Relaxed surfaces of TlGaCl6 (P-1)

Miller indices refer to the conventional cell with roughly a = 6.3 Å, b = 6.8 Å, c = 9.8 Å, alpha = 83.0°, beta = 90.0°, gamma = 90.0°. A slab's termination, or an adsorbate's site, needn't be the most stable one. Unless it was free, the lattice is the bulk crystal's, which may come from another functional.

A (001) slab (24 Cl, 4 Ga and 4 Tl atoms), relaxed in r2SCAN+rVV10 with the first 22 atoms held:
32
Lattice="6.3509 0 0 -0.1281 6.9168 0 0 0 34.4449" pbc="T T F"
Cl 1.102 3.299 11.625
Cl 2.174 6.771 11.712
Tl 0.126 1.107 12.529
Tl 3.237 4.565 12.529
Cl 4.301 2.359 13.347
Cl 5.373 5.831 13.434
Cl 1.298 1.418 14.896
Cl 2.192 4.938 14.923
Ga 1.128 3.324 16.127
Cl 5.441 3.881 16.355
Cl 4.441 0.387 16.586
Cl 2.288 2.933 17.859
Cl 1.159 6.356 18.09
Ga 5.473 6.913 18.318
Cl 5.431 1.901 19.549
Cl 4.409 5.298 19.522
Cl 1.228 4.406 21.011
Cl 2.428 0.961 21.098
Tl 0.252 2.213 21.916
Tl 3.363 5.672 21.916
Cl 4.426 3.466 22.733
Cl 5.627 0.021 22.82
Cl 4.068 6.322 7.243
Cl 0.934 5.186 8.631
Ga 5.299 5.861 8.897
Cl 5.355 0.847 10.147
Cl 4.239 4.232 10.12
Cl 1.374 2.473 24.298
Cl 2.362 6.005 24.325
Ga 1.302 4.375 25.548
Cl 5.666 5.051 25.814
Cl 2.533 3.914 27.202

A (111) slab (36 Cl, 6 Ga and 6 Tl atoms), relaxed in r2SCAN+rVV10 with the first 20 atoms held:
48
Lattice="9.4773 0 0 -4.4141 10.1211 0 0 0 27.8407" pbc="T T F"
Cl 3.125 3.532 11.431
Cl 4.562 0.061 11.498
Cl 6.431 4.858 12.044
Cl 7.868 1.387 12.111
Cl 4.924 8.319 12.208
Ga 6.069 0.762 13.052
Cl 0.131 4.244 13.496
Cl -1.218 7.685 13.547
Cl 1.66 1.034 13.603
Tl 1.118 6.653 13.92
Tl 5.857 6.653 13.92
Cl 4.991 2.151 14.237
Cl 3.455 5.621 14.293
Cl 2.106 9.062 14.345
Ga 0.582 2.423 14.789
Cl 6.79 4.987 15.632
Cl 8.26 1.798 15.73
Cl 5.283 8.448 15.797
Cl 2.089 3.124 16.342
Cl -0.888 9.774 16.409
Cl -0.161 1.362 6.83
Cl 0.249 9.415 7.616
Cl 2.936 3 7.682
Ga 0.995 2.355 8.321
Cl 3.402 9.219 8.971
Cl 4.52 5.95 9.154
Cl 6.051 2.725 9.334
Cl -0.011 3.74 9.609
Cl -1.674 7.17 9.723
Tl 5.62 8.364 9.724
Tl 0.833 8.467 9.679
Cl 1.615 0.564 9.83
Ga 4.913 4.127 10.438
Cl 1.623 6.7 11.201
Cl 0.614 6.606 16.639
Ga -2.676 9.179 17.402
Cl 5.036 2.621 18.01
Tl 6.095 4.942 18.117
Cl 3.911 6.136 18.118
Tl 1.404 4.839 18.162
Cl 2.248 9.566 18.232
Cl 0.6 0.46 18.507
Cl -2.283 7.356 18.687
Cl -1.165 4.087 18.87
Ga 5.656 0.83 19.52
Cl 3.716 0.185 20.158
Cl 1.988 3.891 20.224
Cl 6.812 1.823 21.011

A (001) slab (36 Cl, 6 Ga and 6 Tl atoms), relaxed in r2SCAN+rVV10 with the first 20 atoms held:
48
Lattice="6.3509 0 0 -0.1281 6.9168 0 0 0 43.831" pbc="T T F"
Cl 5.441 3.881 16.355
Cl 4.441 0.387 16.586
Cl 2.288 2.933 17.859
Cl 1.159 6.356 18.09
Ga 5.473 6.913 18.318
Cl 5.431 1.901 19.549
Cl 4.409 5.298 19.522
Cl 1.228 4.406 21.011
Cl 2.428 0.961 21.098
Tl 0.252 2.213 21.916
Tl 3.363 5.672 21.916
Cl 4.426 3.466 22.733
Cl 5.627 0.021 22.82
Cl 1.424 2.525 24.282
Cl 2.318 6.045 24.309
Ga 1.254 4.43 25.513
Cl 5.567 4.987 25.741
Cl 4.567 1.493 25.972
Cl 2.414 4.04 27.245
Cl 1.413 0.546 27.476
Cl 4.072 6.327 7.239
Cl 0.932 5.185 8.626
Ga 5.298 5.862 8.895
Cl 4.235 4.229 10.111
Cl 5.352 0.844 10.154
Cl 1.111 3.282 11.596
Cl 2.165 6.767 11.699
Tl 0.125 1.106 12.539
Tl 3.231 4.559 12.517
Cl 4.299 2.364 13.352
Cl 5.365 5.827 13.425
Cl 1.299 1.417 14.9
Cl 2.188 4.935 14.913
Ga 1.128 3.324 16.127
Ga 5.727 1.102 27.704
Cl 5.556 3.01 28.931
Cl 4.538 6.408 28.918
Cl 1.361 5.516 30.406
Cl 2.555 2.063 30.479
Tl 0.379 3.32 31.292
Tl 3.496 6.784 31.314
Cl 4.562 4.576 32.132
Cl 5.744 1.144 32.235
Cl 2.62 0.198 33.72
Cl 1.503 3.582 33.677
Ga 1.429 5.481 34.936
Cl 5.794 6.158 35.205
Cl 2.655 5.016 36.592
